Relaxed structures from a DFT study of the reaction Si-H + H2O → Si-OH + H2 of one molecule with one Si-H bond in hydrogenated amorphous silicon nitride (SiN:H) with 20% H (modelled as Si44N62H26)

They can include metastable forms, forms that only their symmetry keeps from distorting, and reference structures, such as a clean host or a free molecule. Many lattices were held, and may come from another functional. Learned potentials proposed many of the starting structures, and made any amorphous part.

A cell of the film with the gas or its products, at a minimum along the reaction's path (28 H, 62 N, 1 O and 44 Si atoms), relaxed in r2SCAN+rVV10:
135
Lattice="10.9457 0.0126 0.1342 0.0137 10.8447 -0.291 0.1327 -0.2902 11.6509" pbc="T T T"
Si 2.072 7.381 -0.062
N 7.647 4.127 -0.006
N 9.913 9.189 0.02
Si 4.792 0.724 0.07
N 3.544 6.412 0.228
N 4.473 4.006 0.27
N 9.451 6.429 0.321
N 6.516 6.522 0.372
N 0.962 3.123 0.462
Si 6.118 3.325 0.535
H 1.955 2.867 0.582
Si 7.961 5.629 0.796
H 8.007 -0.003 0.967
Si 0.12 1.693 1
Si 10.19 7.845 1.09
N 5.072 8.674 1.192
N 1.198 0.343 1.259
N 0.985 7.53 1.254
Si 3.776 5.226 1.477
N 4.715 0.565 1.778
H 1.771 4.265 1.781
Si 5.867 7.278 1.788
H 3.244 2.617 1.984
N 5.882 3.187 2.319
Si 4.475 9.895 2.275
H 9.166 2.255 2.443
N 2.417 4.789 2.382
H 9.462 7.955 2.351
H 7.547 8.681 2.384
N 7.805 5.242 2.507
N 5.047 5.879 2.519
Si 1.536 10.617 2.539
Si 4.467 2.105 2.577
N 10.168 2.137 2.626
N 2.836 9.505 2.555
Si 1.676 8.159 2.732
H 10.737 3.846 2.791
N 6.986 8.004 2.913
Si 6.227 4.714 3.131
H 8.128 6.018 3.089
N 0.465 9.354 3.053
O 10.912 4.752 3.208
N 1.307 1.127 3.835
H 10.167 4.893 3.814
N 5.263 10.053 3.824
Si 1.635 5.169 3.942
N 2.102 6.938 3.858
Si 10.541 1.417 4.199
N 4.038 1.742 4.206
H 9.539 7.41 4.275
Si 6.287 8.765 4.302
N 9.38 0.098 4.425
Si 10.43 9.56 4.514
H 4.702 7.09 4.617
H 1.993 7.352 4.79
Si 2.421 2.024 4.865
N 2.126 3.733 4.924
N 6.272 4.641 4.887
Si 5.217 0.746 4.958
N 6.769 1.497 4.969
N 9.729 8.094 5
H 0.705 5.556 5.095
N 5.544 7.424 5.102
N 7.388 9.48 5.387
Si 7.977 0.279 5.479
Si 6.804 3.141 5.675
H 8.84 4.336 5.66
N 10.715 1.955 5.846
N 8.472 3.402 5.803
H 1.652 3.887 5.818
N 0.334 9.984 5.801
Si 6.343 6.139 5.916
H 3.137 9.548 5.939
Si 8.463 8.29 6.139
N 2.176 1.211 6.465
N 7.922 6.692 6.508
H 0.337 9.248 6.502
N 4.778 0.725 6.593
Si 0.536 0.717 6.7
Si 9.387 2.372 6.801
H 5.401 8.835 6.843
Si 3.287 -0.011 6.939
N 8.466 0.871 7.035
H 9.935 5.182 7.023
H 2.921 6.479 7.22
N 6.104 3.143 7.305
N 5.601 5.882 7.429
N 8.95 9.016 7.597
Si 8.888 5.87 7.81
N 5.261 8.681 7.838
Si 5.275 1.768 7.907
H 9.883 3.034 7.997
H 1.038 5.27 8.004
N 3.122 6.651 8.209
Si 9.03 -0.185 8.323
Si 6.257 4.589 8.322
N 10.626 0.489 8.385
Si 4.792 7.126 8.366
H 8.589 8.514 8.41
H 7.786 2.398 8.491
N 3.38 -0.194 8.648
N 6.107 0.555 8.793
N 7.923 4.826 8.792
H 10.324 7.5 8.779
Si 5.052 10.085 8.781
N 4.113 2.379 9.089
Si 1.978 5.696 9.062
N 9.72 6.73 9.061
H 1.53 9.533 9.197
N 8.039 2.3 9.468
Si 2.969 1.21 9.577
N 1.383 1.895 9.59
N 8.389 10.533 9.714
Si 0.25 0.653 9.831
N 5.35 4.673 9.754
N 2.415 4.297 10.014
N 5.117 7.301 10.037
N 1.087 10.051 9.954
Si 7.182 0.957 10.052
Si 8.598 3.754 10.073
Si 4.039 3.698 10.191
N 10.363 4.157 10.225
N 1.108 6.545 10.324
Si 0.996 3.35 10.434
Si 10.415 5.924 10.448
N 5.314 9.887 10.489
Si 5.293 5.912 10.965
H 10.86 8.964 11.031
N 3.302 0.711 11.193
Si 4.655 8.492 11.181
N 2.93 8.66 11.269
Si 2.199 10.225 11.265
Si 9.17 10.337 11.273
N 10.234 0.905 11.432
N 6.248 1.499 11.416

A cell of the film with the gas or its products, at a minimum along the reaction's path (28 H, 62 N, 1 O and 44 Si atoms), relaxed in r2SCAN+rVV10:
135
Lattice="10.9457 0.0126 0.1342 0.0137 10.8447 -0.291 0.1327 -0.2902 11.6509" pbc="T T T"
N 7.644 4.141 0.018
Si 2.068 7.393 -0.019
Si 4.786 0.737 0.107
N 9.947 9.228 0.056
N 3.545 6.422 0.223
N 4.469 3.994 0.287
N 9.392 6.523 0.27
N 6.509 6.513 0.423
H 1.982 2.755 0.526
N 0.997 3.072 0.48
Si 6.124 3.337 0.576
Si 7.979 5.63 0.853
H 8.017 0.008 0.99
Si 0.129 1.646 1.023
Si 10.169 7.863 1.109
N 5.066 8.681 1.221
N 1.224 0.317 1.296
N 0.98 7.507 1.315
H 10.858 4.71 1.448
Si 3.792 5.226 1.441
N 4.679 0.566 1.817
H 1.802 4.125 1.761
Si 5.88 7.291 1.833
H 3.206 2.601 2.008
O 10.062 4.655 1.993
N 2.405 4.761 2.306
Si 4.466 9.89 2.315
H 9.106 1.888 2.422
N 5.833 3.2 2.357
H 10.094 3.745 2.36
H 9.439 7.972 2.367
H 7.478 8.784 2.396
N 7.658 5.344 2.543
N 4.993 5.901 2.543
N 10.11 1.971 2.614
Si 4.435 2.115 2.606
N 2.832 9.469 2.63
Si 1.545 10.61 2.59
Si 1.653 8.136 2.81
N 6.962 8.084 2.939
H 8.492 5.199 3.1
N 0.462 9.355 3.109
Si 6.165 4.745 3.169
Si 1.737 5.131 3.832
N 1.311 1.153 3.865
H 0.262 5.072 3.877
N 5.237 10.084 3.871
N 2.091 6.887 3.961
Si 10.531 1.4 4.219
N 4.016 1.793 4.249
H 9.485 7.421 4.304
Si 6.273 8.796 4.339
N 9.365 0.091 4.483
H 4.731 7.077 4.599
Si 10.414 9.556 4.564
Si 2.404 2.078 4.914
N 6.239 4.646 4.921
H 2.217 7.297 4.889
Si 5.197 0.78 4.99
N 6.756 1.515 5
N 2.154 3.835 4.995
N 9.712 8.091 5.036
N 5.539 7.434 5.122
N 7.366 9.5 5.438
Si 7.96 0.295 5.524
H 8.894 4.264 5.476
Si 6.791 3.161 5.707
H 1.555 3.971 5.819
N 0.343 9.996 5.835
N 10.706 1.98 5.858
N 8.452 3.435 5.854
Si 6.344 6.151 5.938
H 3.123 9.593 5.958
Si 8.447 8.303 6.173
N 2.16 1.254 6.501
N 7.915 6.703 6.536
N 4.766 0.763 6.626
H 0.307 9.283 6.558
Si 0.523 0.737 6.724
Si 9.38 2.398 6.824
H 5.386 8.86 6.867
Si 3.277 0.028 6.968
H 9.944 5.183 7.002
N 8.457 0.899 7.071
N 6.112 3.16 7.342
H 2.97 6.425 7.269
N 5.604 5.898 7.457
N 8.949 9.038 7.62
Si 8.897 5.865 7.8
Si 5.277 1.791 7.941
N 5.252 8.703 7.862
H 9.893 3.039 8.025
H 1.053 5.287 8.041
N 3.135 6.655 8.253
Si 9.018 -0.167 8.354
N 10.618 0.503 8.408
Si 6.27 4.608 8.352
Si 4.806 7.144 8.396
H 8.666 8.507 8.446
H 7.798 2.401 8.524
N 3.378 -0.171 8.674
H 10.402 7.462 8.71
N 6.104 0.575 8.828
N 7.939 4.844 8.818
Si 5.049 10.104 8.81
N 9.758 6.739 9.023
N 4.114 2.401 9.117
Si 1.985 5.713 9.11
H 1.555 9.543 9.215
N 8.039 2.314 9.505
Si 2.971 1.23 9.602
N 1.383 1.906 9.601
N 8.38 10.545 9.743
Si 0.26 0.655 9.845
N 5.358 4.695 9.783
N 1.106 10.06 9.969
Si 7.178 0.972 10.089
Si 8.598 3.771 10.111
N 2.413 4.307 10.053
N 5.147 7.331 10.062
Si 4.046 3.719 10.215
N 10.37 4.18 10.271
Si 10.402 5.963 10.45
N 1.106 6.569 10.358
Si 0.995 3.352 10.453
N 5.303 9.906 10.52
Si 5.32 5.943 10.984
H 10.893 9.005 11.068
N 3.299 0.731 11.22
Si 4.659 8.505 11.214
N 2.932 8.665 11.306
Si 2.212 10.229 11.288
Si 9.176 10.344 11.291
N 10.249 0.899 11.443
N 6.251 1.504 11.463

A cell of the film with the gas or its products, at a minimum along the reaction's path (28 H, 62 N, 1 O and 44 Si atoms), relaxed in r2SCAN+rVV10:
135
Lattice="10.9457 0.0126 0.1342 0.0137 10.8447 -0.291 0.1327 -0.2902 11.6509" pbc="T T T"
Si 2.068 7.352 -0.08
Si 4.766 0.696 0.048
N 9.909 9.142 -0.011
N 4.493 3.957 0.216
N 3.566 6.395 0.155
N 9.454 6.382 0.29
N 6.52 6.498 0.343
N 0.97 3.059 0.427
H 1.951 2.735 0.486
Si 6.129 3.283 0.507
H 8.018 10.791 0.652
Si 7.958 5.597 0.758
Si 0.101 1.655 0.991
Si 10.173 7.8 1.07
N 1.194 0.299 1.248
N 0.977 7.475 1.245
N 5.054 8.648 1.159
Si 3.825 5.187 1.363
H 1.771 4.207 1.546
N 4.655 0.527 1.76
Si 5.88 7.266 1.759
H 3.212 2.585 1.933
N 2.423 4.721 2.169
N 5.85 3.156 2.29
H 9.436 7.916 2.322
H 7.513 8.716 2.347
Si 4.442 9.85 2.258
H 9.129 2.184 2.397
N 7.753 5.234 2.446
Si 4.429 2.085 2.543
N 5.039 5.852 2.467
Si 1.52 10.566 2.531
N 10.129 2.075 2.591
N 2.807 9.415 2.583
Si 1.607 8.09 2.751
N 6.963 8.033 2.879
N 0.427 9.317 3.036
H 10.642 4.115 3.133
Si 6.219 4.694 3.094
H 8.559 5.301 3.062
O 10.929 4.969 3.517
Si 1.625 5.058 3.622
N 1.281 1.099 3.81
N 5.225 10.05 3.807
N 1.918 6.79 3.882
Si 10.506 1.394 4.157
N 3.992 1.775 4.188
H 9.599 7.322 4.311
Si 6.27 8.765 4.273
N 9.343 0.08 4.405
H 4.753 7.026 4.521
Si 10.388 9.547 4.492
Si 2.361 2.057 4.827
N 2.018 3.807 4.832
N 6.261 4.621 4.845
H 2.107 7.129 4.824
Si 5.175 0.752 4.926
N 6.735 1.487 4.938
N 9.696 8.083 4.976
N 5.542 7.401 5.059
H 8.907 4.191 5.362
N 7.359 9.473 5.373
Si 7.945 0.271 5.459
Si 6.784 3.13 5.645
H 1.422 3.952 5.655
N 10.683 1.965 5.798
N 8.437 3.417 5.817
N 0.306 10.004 5.761
Si 6.356 6.122 5.873
H 3.074 9.585 5.887
Si 8.438 8.275 6.114
H 0.526 7.26 6.335
N 2.141 1.256 6.437
N 7.919 6.674 6.484
H 0.36 9.27 6.459
N 4.747 0.727 6.563
Si 0.504 0.731 6.665
Si 9.363 2.37 6.774
H 5.318 8.822 6.789
Si 3.247 0.015 6.901
H 1.031 7.271 6.889
N 8.446 0.865 7.01
H 9.953 5.167 6.971
H 3.008 6.276 7.215
N 6.094 3.121 7.273
N 5.607 5.861 7.384
N 8.93 9.001 7.57
Si 8.894 5.836 7.761
N 5.215 8.663 7.788
Si 5.267 1.748 7.879
H 9.881 3 7.978
H 1.046 5.195 8.011
Si 9.027 10.643 8.004
N 3.14 6.566 8.188
Si 6.262 4.568 8.281
Si 4.797 7.099 8.326
N 10.607 0.476 8.356
H 8.571 8.499 8.384
H 7.776 2.343 8.459
N 3.352 -0.201 8.607
N 7.929 4.792 8.748
Si 5.022 10.064 8.74
N 6.091 0.527 8.76
H 10.311 7.472 8.753
N 9.719 6.692 9.027
N 4.109 2.358 9.061
Si 1.984 5.646 9.06
H 1.529 9.516 9.162
N 8.018 2.263 9.44
Si 2.954 1.195 9.547
N 1.369 1.868 9.551
N 5.349 4.665 9.709
N 8.377 10.501 9.69
Si 0.237 0.624 9.802
N 1.074 10.021 9.922
Si 7.165 0.916 10.028
Si 8.592 3.719 10.03
N 2.415 4.255 10.015
N 5.145 7.305 9.99
Si 4.048 3.677 10.156
N 10.36 4.121 10.194
N 1.108 6.514 10.302
Si 0.986 3.31 10.409
Si 10.412 5.888 10.414
N 5.282 9.87 10.452
Si 5.319 5.915 10.905
H 10.847 8.907 10.991
Si 4.641 8.469 11.149
N 3.278 0.692 11.164
N 2.915 8.633 11.248
Si 2.179 10.197 11.239
Si 9.166 10.294 11.246
N 10.229 0.863 11.411
N 6.242 1.45 11.403
N 7.772 3.809 11.593

A cell of the film after the reaction, with the volatile product taken out (26 H, 62 N, 1 O and 44 Si atoms), relaxed in r2SCAN+rVV10:
133
Lattice="10.9457 0.0126 0.1342 0.0137 10.8447 -0.291 0.1327 -0.2902 11.6509" pbc="T T T"
Si 2.067 7.352 -0.084
Si 4.766 0.695 0.046
N 9.911 9.143 -0.01
N 3.564 6.393 0.15
N 4.486 3.956 0.209
N 9.451 6.383 0.283
N 6.518 6.497 0.337
N 0.972 3.064 0.418
H 1.955 2.747 0.482
Si 6.125 3.284 0.501
H 8.023 10.795 0.655
Si 7.956 5.596 0.753
Si 0.11 1.656 0.988
Si 10.172 7.796 1.067
N 1.199 0.297 1.248
N 0.978 7.471 1.242
N 5.055 8.646 1.155
Si 3.825 5.187 1.359
H 1.765 4.226 1.539
N 4.651 0.524 1.757
Si 5.881 7.264 1.756
H 3.208 2.586 1.936
N 2.421 4.73 2.167
N 5.846 3.155 2.284
H 9.438 7.91 2.322
H 7.517 8.713 2.344
Si 4.441 9.845 2.256
H 9.138 2.184 2.397
N 7.751 5.232 2.44
Si 4.427 2.083 2.54
N 5.039 5.851 2.462
Si 1.522 10.556 2.53
N 10.137 2.068 2.592
N 2.808 9.402 2.583
Si 1.602 8.079 2.753
N 6.965 8.03 2.874
N 0.428 9.309 3.039
H 10.649 4.061 3.126
Si 6.218 4.692 3.09
H 8.563 5.28 3.051
O 10.923 4.922 3.505
Si 1.614 5.043 3.623
N 1.285 1.085 3.813
N 5.227 10.046 3.804
N 1.879 6.778 3.898
Si 10.511 1.381 4.159
N 3.996 1.769 4.186
H 9.614 7.306 4.331
Si 6.271 8.76 4.269
N 9.351 0.067 4.411
H 4.732 7.035 4.538
Si 10.398 9.533 4.502
Si 2.365 2.047 4.828
N 2.025 3.797 4.832
N 6.261 4.616 4.841
Si 5.18 0.748 4.923
N 6.741 1.482 4.934
H 1.965 7.123 4.854
N 9.708 8.07 4.993
N 5.54 7.399 5.055
H 8.915 4.183 5.354
N 7.361 9.467 5.37
Si 7.948 0.264 5.458
Si 6.789 3.126 5.64
H 1.438 3.944 5.661
N 10.69 1.951 5.8
N 8.444 3.408 5.809
N 0.327 9.979 5.773
Si 6.35 6.118 5.868
H 3.092 9.576 5.884
Si 8.439 8.27 6.115
N 2.146 1.244 6.436
N 7.912 6.671 6.482
H 0.306 9.259 6.489
N 4.753 0.724 6.56
Si 0.511 0.717 6.668
Si 9.367 2.363 6.771
H 5.353 8.831 6.789
Si 3.255 0.006 6.899
N 8.447 0.86 7.009
H 9.952 5.171 6.958
H 2.954 6.389 7.198
N 6.098 3.121 7.269
N 5.597 5.859 7.379
N 8.927 9 7.572
Si 8.893 5.836 7.753
N 5.233 8.667 7.785
Si 5.27 1.749 7.875
H 9.883 2.997 7.973
H 1.041 5.246 7.978
Si 9.025 10.642 8.006
N 3.126 6.613 8.182
Si 6.261 4.569 8.275
Si 4.795 7.107 8.318
N 10.607 0.471 8.356
H 8.57 8.498 8.386
H 7.776 2.343 8.456
N 3.358 -0.205 8.605
N 7.928 4.793 8.741
H 10.315 7.473 8.743
Si 5.028 10.065 8.739
N 6.094 0.529 8.76
Si 1.979 5.67 9.042
N 9.722 6.692 9.016
N 4.11 2.358 9.056
H 1.532 9.513 9.163
N 8.021 2.263 9.436
Si 2.957 1.193 9.542
N 1.371 1.867 9.545
N 5.348 4.665 9.703
N 8.378 10.502 9.693
Si 0.24 0.623 9.801
N 1.078 10.021 9.92
Si 7.167 0.918 10.027
Si 8.591 3.72 10.024
N 2.411 4.266 9.986
N 5.141 7.304 9.983
Si 4.043 3.682 10.144
N 10.361 4.123 10.185
N 1.105 6.518 10.299
Si 0.988 3.315 10.396
Si 10.411 5.89 10.408
N 5.285 9.869 10.45
Si 5.317 5.915 10.899
H 10.85 8.907 10.992
Si 4.642 8.468 11.145
N 3.28 0.691 11.16
N 2.916 8.633 11.248
Si 2.183 10.197 11.237
Si 9.17 10.296 11.248
N 10.234 0.863 11.41
N 6.242 1.45 11.402
N 7.77 3.809 11.586

A cell of the film with the gas or its products, at a minimum along the reaction's path (28 H, 62 N, 1 O and 44 Si atoms), relaxed in r2SCAN+rVV10:
135
Lattice="11.4759 -0.229 0.0506 -0.2291 11.1888 0.0693 0.0506 0.0698 11.2441" pbc="T T T"
N 1.011 3.91 0.095
Si 1.293 8.402 0.084
H 2.98 1.733 0.3
N 10.519 1.666 0.306
H 9.47 5.062 0.28
Si 6.831 8.44 0.343
N 8.302 9.382 0.341
N 1.133 6.753 0.524
H 0.188 9.221 0.624
N 5.56 9.601 0.557
N 2.831 8.941 0.701
N 9.801 4.229 0.784
H 7.856 3.109 1.006
O 7.184 2.4 1.084
N 2.637 1.884 1.246
H 6.18 6.544 1.447
Si 1.552 3.203 1.545
H 7.601 1.79 1.715
N 6.657 7.408 1.683
H 5.1 1.146 1.795
Si 10.449 1.197 1.92
Si 8.821 9.693 2.02
Si 1.264 6.246 2.158
Si 5.513 10.112 2.248
N 4.691 0.338 2.277
N 10.315 10.632 2.328
N 2 4.669 2.38
Si 9.907 4.853 2.404
Si 2.865 8.964 2.439
Si 2.977 0.739 2.497
N 0.248 2.386 2.499
H 9.164 1.556 2.578
N 8.313 5.563 2.713
N 11.1 6.117 2.744
N 9.097 8.187 2.779
N 1.851 10.399 2.797
H 4.886 6.28 2.913
Si 7.754 7.155 2.929
N 7.226 10.193 2.861
N 2.233 7.427 2.977
H 2.765 4.642 3.05
N 4.519 8.941 3.089
Si 0.177 10.408 3.443
Si 10.343 7.388 3.667
N 2.491 1.799 3.809
Si 5.17 7.436 3.793
N 9.757 3.963 3.948
Si 0.815 2.016 4.045
H 4.74 0.764 4.266
Si 8.555 5.144 4.338
N 6.81 7.329 4.42
N 11.207 8.709 4.366
H 7.339 1.676 4.541
N 0.389 0.433 4.635
Si 2.572 7.213 4.631
Si 7.448 10.594 4.591
N 6.857 0.839 4.862
N 9.521 6.504 4.906
N 9.241 -0.074 4.968
H 9.745 10.418 5.047
N 4.195 7.059 5.15
N 4.409 0.772 5.234
H 5.451 4.799 5.212
H 7.429 4.755 5.159
N 0.49 3.234 5.254
N 1.782 5.848 5.314
Si 3.078 1.713 5.404
N 2.094 8.692 5.363
Si 10.307 3.556 5.521
N 3.303 3.375 5.821
Si 1.798 4.205 5.832
Si 0.487 8.791 5.892
N 7.04 9.53 5.949
H 2.783 9.051 6.018
N 8.943 2.627 6.087
Si 7.127 7.82 6.119
Si 5.766 1.094 6.168
Si 9.23 0.958 6.342
Si 4.852 3.988 6.287
Si 0.592 0.361 6.367
Si 9.938 6.395 6.545
N 2.051 1.154 6.646
N 6.017 2.753 6.663
Si 4.366 6.784 6.83
N -0.006 7.382 6.796
N 10.351 4.717 6.886
Si 1.422 6.454 6.893
Si 7.662 3.289 7.117
H 7.528 4.751 7.12
N 8.474 7.142 7.071
N 0.371 9.961 7.089
N 10.72 0.839 7.177
N 5.819 7.546 7.34
N 7.968 0.609 7.437
N 5.523 -0.059 7.496
N 1.452 4.748 7.545
N 4.35 5.149 7.484
N 2.825 7.297 7.493
Si 6.833 10.355 7.479
H 2.302 1.395 7.602
H 8.244 7.155 8.064
Si 11.229 4.223 8.354
Si 3.015 4.781 8.546
H 4.219 1.849 8.582
N 8.087 2.933 8.754
Si 0.235 9.704 8.82
Si 10.804 1.02 8.886
N 7.21 9.435 8.895
Si 5.011 0.667 8.989
Si 7.93 1.26 9.044
Si 5.991 8.14 8.969
H 3.147 3.442 9.127
N 10.971 2.717 9.184
Si 2.838 7.638 9.153
N 0.613 0.168 9.322
N 10.131 8.956 9.389
H 7.721 3.572 9.455
H 10.051 7.945 9.522
N 9.302 0.361 9.623
N 4.348 8.388 9.584
N 1.444 8.631 9.587
N 11.215 5.197 9.717
N 2.629 5.962 9.735
N 6.461 0.972 9.847
Si 8.729 9.845 9.901
H 2.758 11.104 9.872
N 3.738 11.045 10.157
H 0.777 0.267 10.328
N 6.789 7.352 10.273
Si 1.156 5.569 10.612
H 6.377 6.479 10.597
H 6.432 1.359 10.793
Si 10.924 3.341 10.886
Si 4.148 9.548 10.906
H 9.878 1.217 10.996

A cell of the film with the gas or its products, at a minimum along the reaction's path (28 H, 62 N, 1 O and 44 Si atoms), relaxed in r2SCAN+rVV10:
135
Lattice="11.4759 -0.229 0.0506 -0.2291 11.1888 0.0693 0.0506 0.0698 11.2441" pbc="T T T"
N 0.933 3.922 0.123
Si 1.299 8.393 0.092
N 10.587 1.507 0.318
H 2.912 1.696 0.281
Si 6.85 8.401 0.351
N 8.307 9.367 0.355
N 1.133 6.746 0.53
H 8.811 4.044 0.611
H 0.204 9.227 0.629
N 5.581 9.589 0.555
O 6.64 4.527 0.656
N 2.841 8.917 0.717
N 9.809 4.093 0.836
H 5.983 3.848 0.859
N 2.621 1.872 1.24
H 6.168 6.535 1.418
H 7.122 4.724 1.498
H 5.037 1.036 1.648
Si 1.524 3.186 1.555
N 6.646 7.39 1.702
Si 10.42 1.151 1.958
Si 8.816 9.656 2.043
N 4.67 0.293 2.249
Si 1.268 6.224 2.155
Si 5.516 10.071 2.266
N 2.002 4.644 2.377
Si 9.918 4.809 2.4
N 10.295 10.596 2.378
Si 2.958 0.711 2.49
H 9.096 1.546 2.499
N 0.228 2.351 2.517
Si 2.862 8.938 2.454
N 8.288 5.5 2.711
N 11.1 6.07 2.741
N 9.098 8.135 2.776
N 1.839 10.372 2.801
H 4.888 6.245 2.928
Si 7.747 7.12 2.941
N 7.223 10.144 2.888
N 2.229 7.399 2.992
H 2.75 4.606 3.066
N 4.518 8.909 3.101
Si 0.171 10.375 3.461
Si 10.347 7.349 3.669
N 2.486 1.773 3.803
Si 5.167 7.403 3.809
N 9.758 3.933 3.97
Si 0.808 1.987 4.057
H 4.748 0.744 4.257
Si 8.555 5.098 4.352
N 6.808 7.296 4.434
N 11.208 8.67 4.371
H 7.352 1.643 4.558
Si 2.565 7.186 4.65
Si 7.447 10.563 4.613
N 0.393 0.402 4.654
N 6.861 0.81 4.879
N 9.511 6.469 4.9
N 9.24 -0.105 4.998
H 9.751 10.395 5.069
N 4.407 0.732 5.221
H 7.422 4.723 5.168
H 5.446 4.789 5.219
N 4.191 7.034 5.166
N 0.49 3.204 5.265
N 1.778 5.82 5.332
Si 3.081 1.684 5.395
N 2.097 8.675 5.37
Si 10.306 3.527 5.545
N 3.306 3.345 5.806
Si 1.799 4.174 5.844
Si 0.489 8.764 5.899
H 2.785 9.027 6.029
N 7.02 9.504 5.969
N 8.938 2.601 6.117
Si 7.119 7.791 6.135
Si 5.754 1.071 6.168
Si 4.845 3.968 6.286
Si 0.601 0.341 6.384
Si 9.232 0.933 6.37
Si 9.935 6.37 6.545
N 6.007 2.731 6.645
N 2.07 1.126 6.653
Si 4.358 6.752 6.847
N -0.01 7.357 6.785
N 10.348 4.694 6.895
Si 1.406 6.413 6.921
Si 7.644 3.25 7.136
H 7.53 4.715 7.143
N 8.476 7.122 7.072
N 0.364 9.939 7.095
N 10.739 0.848 7.193
N 5.817 7.507 7.358
N 5.521 -0.047 7.52
N 7.986 0.571 7.47
N 1.459 4.697 7.55
N 4.342 5.114 7.493
N 2.815 7.263 7.51
Si 6.825 10.336 7.499
H 2.292 1.425 7.599
H 8.262 7.138 8.069
Si 11.216 4.252 8.386
Si 3.011 4.751 8.565
H 4.381 1.921 8.708
N 7.979 2.871 8.787
Si 0.248 9.687 8.827
Si 10.811 1.02 8.9
N 7.202 9.41 8.913
Si 5.065 0.661 9.046
Si 6.001 8.088 8.991
Si 7.936 1.205 9.094
H 3.14 3.407 9.143
N 10.918 2.74 9.24
Si 2.843 7.597 9.173
N 0.625 0.162 9.32
N 10.153 8.916 9.404
H 7.649 3.526 9.491
N 9.324 0.316 9.638
N 11.268 5.376 9.594
H 10.102 7.903 9.553
N 4.356 8.348 9.6
N 1.468 8.629 9.599
N 2.642 5.924 9.765
H 2.799 11.047 9.831
Si 8.75 9.794 9.907
N 6.516 0.883 9.981
N 3.764 11.013 10.168
H 0.797 0.254 10.326
N 6.816 7.322 10.289
Si 1.108 5.582 10.591
H 6.543 6.394 10.619
H 6.561 0.194 10.739
Si 4.152 9.506 10.915
H 9.976 1.02 11
Si 10.893 3.19 10.981

A cell of the film with the gas or its products, at a minimum along the reaction's path (28 H, 62 N, 1 O and 44 Si atoms), relaxed in r2SCAN+rVV10:
135
Lattice="11.4759 -0.229 0.0506 -0.2291 11.1888 0.0693 0.0506 0.0698 11.2441" pbc="T T T"
N 1.046 3.918 0.069
Si 1.308 8.405 0.059
N 10.675 1.619 0.222
H 2.942 1.721 0.262
H 9.295 4.876 0.295
Si 6.851 8.436 0.322
N 8.311 9.39 0.318
N 1.155 6.756 0.5
N 5.583 9.617 0.527
H 0.203 9.225 0.598
N 2.845 8.946 0.679
N 9.843 4.167 0.794
N 2.637 1.881 1.219
H 6.192 6.544 1.424
Si 1.554 3.201 1.527
H 5.053 1.074 1.639
N 6.661 7.411 1.665
Si 10.461 1.189 1.836
H 8.624 2.383 1.922
Si 8.818 9.713 2.01
Si 1.28 6.248 2.135
N 4.685 0.321 2.228
Si 5.525 10.1 2.241
O 8.91 1.531 2.288
N 10.311 10.651 2.319
N 2.005 4.666 2.364
Si 9.937 4.854 2.384
Si 2.871 8.969 2.419
Si 2.973 0.734 2.467
N 0.228 2.391 2.474
H 6.405 3.591 2.676
N 8.335 5.568 2.681
N 11.119 6.123 2.721
N 9.115 8.193 2.746
H 5.962 3.011 2.843
N 1.849 10.399 2.772
H 4.899 6.276 2.892
Si 7.772 7.163 2.905
N 7.219 10.136 2.861
H 2.76 4.631 3.047
N 2.249 7.427 2.952
N 4.525 8.935 3.067
Si 0.174 10.418 3.422
Si 10.358 7.396 3.638
N 2.488 1.806 3.771
Si 5.185 7.432 3.771
N 9.777 3.981 3.935
Si 0.808 2.019 4.015
H 4.756 0.781 4.217
Si 8.573 5.156 4.314
N 11.219 8.714 4.34
H 7.302 1.64 4.418
N 6.825 7.324 4.398
N 0.4 0.438 4.614
Si 2.588 7.215 4.605
Si 7.461 10.572 4.574
N 6.883 0.818 4.848
N 9.532 6.52 4.879
N 9.258 -0.126 4.971
H 7.445 4.764 5.13
N 4.21 7.059 5.128
H 9.744 10.347 5.082
N 4.42 0.785 5.182
N 0.498 3.235 5.231
H 5.461 4.818 5.185
N 1.794 5.853 5.285
N 2.111 8.694 5.334
Si 3.084 1.721 5.362
Si 10.313 3.554 5.503
N 3.311 3.382 5.779
Si 1.804 4.209 5.8
Si 0.504 8.793 5.862
N 7.027 9.523 5.938
H 2.798 9.052 5.991
Si 5.773 1.097 6.127
N 8.961 2.614 6.069
Si 7.135 7.816 6.101
Si 4.861 3.994 6.248
Si 0.611 0.364 6.342
Si 9.242 0.94 6.318
Si 9.95 6.401 6.517
N 2.075 1.156 6.617
N 6.024 2.756 6.607
Si 4.378 6.78 6.807
N 0.007 7.386 6.768
N 10.356 4.724 6.861
Si 1.435 6.458 6.864
N 8.486 7.142 7.049
Si 7.667 3.268 7.082
H 7.554 4.732 7.096
N 0.394 9.961 7.061
N 10.739 0.834 7.152
N 5.832 7.532 7.325
N 7.995 0.598 7.429
N 5.531 -0.025 7.476
N 1.461 4.753 7.514
N 4.356 5.143 7.456
N 2.838 7.299 7.467
Si 6.838 10.362 7.461
H 2.306 1.432 7.568
H 8.256 7.142 8.043
Si 11.238 4.232 8.324
Si 3.021 4.778 8.515
H 4.377 1.939 8.655
N 8.021 2.896 8.733
Si 0.259 9.705 8.789
Si 10.831 1.019 8.858
Si 6.005 8.131 8.948
N 7.214 9.435 8.88
Si 5.075 0.688 9.001
Si 7.957 1.232 9.05
N 10.972 2.725 9.14
H 3.141 3.436 9.091
Si 2.853 7.633 9.128
N 0.644 0.168 9.286
H 7.702 3.557 9.435
N 10.157 8.945 9.363
H 10.087 7.934 9.501
N 9.337 0.344 9.608
N 4.363 8.379 9.566
N 1.465 8.632 9.563
N 11.232 5.194 9.696
N 2.644 5.96 9.706
H 2.806 11.098 9.811
N 6.528 0.918 9.924
Si 8.758 9.83 9.878
N 3.776 11.044 10.129
H 0.802 0.274 10.292
N 6.806 7.347 10.255
Si 1.173 5.574 10.588
H 6.396 6.472 10.58
H 6.572 0.277 10.72
Si 10.973 3.33 10.85
H 9.992 1.195 10.943
Si 4.159 9.541 10.882
